Relaxed crystal structures

CdZrBr6 (P-31c), relaxed in r2SCAN+D4:
{"group": "P-31c", "cell": {"a": 6.912, "c": 12.565}, "sites": [["Cd", "2a", 0, 0, 0.25], ["Zr", "2c", "1/3", "2/3", 0.25], ["Br", "12i", 0.0292, 0.349, 0.1273]]}

Cd3Se2Br2 (P-4m2), relaxed in r2SCAN+D4:
{"group": "P-4m2", "cell": {"a": 4.276, "c": 11.758}, "sites": [["Cd", "1a", 0, 0, 0], ["Se", "2g", 0, 0.5, 0.1318], ["Cd", "2f", 0.5, 0.5, 0.2625], ["Br", "2g", 0.5, 0, 0.3935]]}

Cd7Se6Br2 (P-4m2), relaxed in r2SCAN+D4:
{"group": "P-4m2", "cell": {"a": 4.303, "c": 23.932}, "sites": [["Cd", "1a", 0, 0, 0], ["Se", "2g", 0, 0.5, 0.0642], ["Cd", "2f", 0.5, 0.5, 0.1284], ["Se", "2g", 0.5, 0, 0.1927], ["Cd", "2e", 0, 0, 0.2569], ["Se", "2g", 0, 0.5, 0.321], ["Cd", "2f", 0.5, 0.5, 0.3846], ["Br", "2g", 0.5, 0, 0.4484]]}

Cd6Se5Br2 (I-4m2), relaxed in r2SCAN+D4:
{"group": "I-4m2", "cell": {"a": 4.3, "c": 41.767}, "sites": [["Se", "2a", 0, 0, 0], ["Cd", "4f", 0, 0.5, 0.0368], ["Se", "4e", 0, 0, 0.4263], ["Cd", "4f", 0, 0.5, 0.8895], ["Se", "4e", 0, 0, 0.1473], ["Cd", "4f", 0, 0.5, 0.1838], ["Br", "4e", 0, 0, 0.2796]]}
